Relaxed surfaces of Li2O (Fm-3m)

Miller indices refer to the conventional cell with roughly a = 4.6 Å. A slab's termination, or an adsorbate's site, needn't be the most stable one. Unless it was free, the lattice is the bulk crystal's, which may come from another functional.

A (111) slab with C added as an adsorbate (1 C, 18 Li and 9 O atoms, net moment 2 μB), relaxed in r2SCAN with the first 15 atoms held:
28
Lattice="0 5.6004 0 -4.8501 2.8002 0 0 0 20.6601" pbc="T T F"
Li -1.617 0.933 5.808
Li -3.233 3.734 5.808
Li 0 3.734 5.808
O 0 0 6.431
O -1.617 2.8 6.431
O -3.233 5.6 6.431
Li -3.233 1.867 7.096
Li 0 1.867 7.096
Li -1.617 4.667 7.096
Li 0 0 8.42
Li -1.617 2.8 8.42
Li -3.233 5.6 8.42
O -3.233 1.867 9.08
O 0 1.867 9.08
O -1.617 4.667 9.08
Li -3.232 3.734 9.659
Li -1.618 0.934 9.758
Li 0 3.732 9.758
Li -0.03 1.882 11.096
Li -1.586 4.685 11.09
Li -3.235 7.433 11.095
O -3.231 3.735 11.549
O -0.003 3.733 11.752
O -1.619 6.532 11.752
Li -1.36 2.645 12.684
Li -0.27 5.445 12.695
Li -3.24 5.902 12.685
C -3.239 3.731 12.907

A (111) slab (18 Li and 9 O atoms), relaxed in r2SCAN with the first 15 atoms held:
27
Lattice="0 5.6004 0 -4.8501 2.8002 0 0 0 20.6601" pbc="T T F"
Li -1.617 0.933 5.808
Li -3.233 3.734 5.808
Li 0 3.734 5.808
O 0 0 6.431
O -1.617 2.8 6.431
O -3.233 5.6 6.431
Li -3.233 1.867 7.096
Li 0 1.867 7.096
Li -1.617 4.667 7.096
Li 0 0 8.42
Li -1.617 2.8 8.42
Li -3.233 5.6 8.42
O -3.233 1.867 9.08
O 0 1.867 9.08
O -1.617 4.667 9.08
Li -1.617 0.934 9.738
Li -3.233 3.733 9.737
Li 0 3.734 9.738
Li -3.233 1.867 11.066
Li -4.849 4.667 11.067
Li -1.617 4.667 11.066
O -1.617 0.934 11.73
O -3.233 3.733 11.729
O 0 3.734 11.73
Li 0 0 12.352
Li -1.617 2.801 12.351
Li -3.233 5.601 12.353
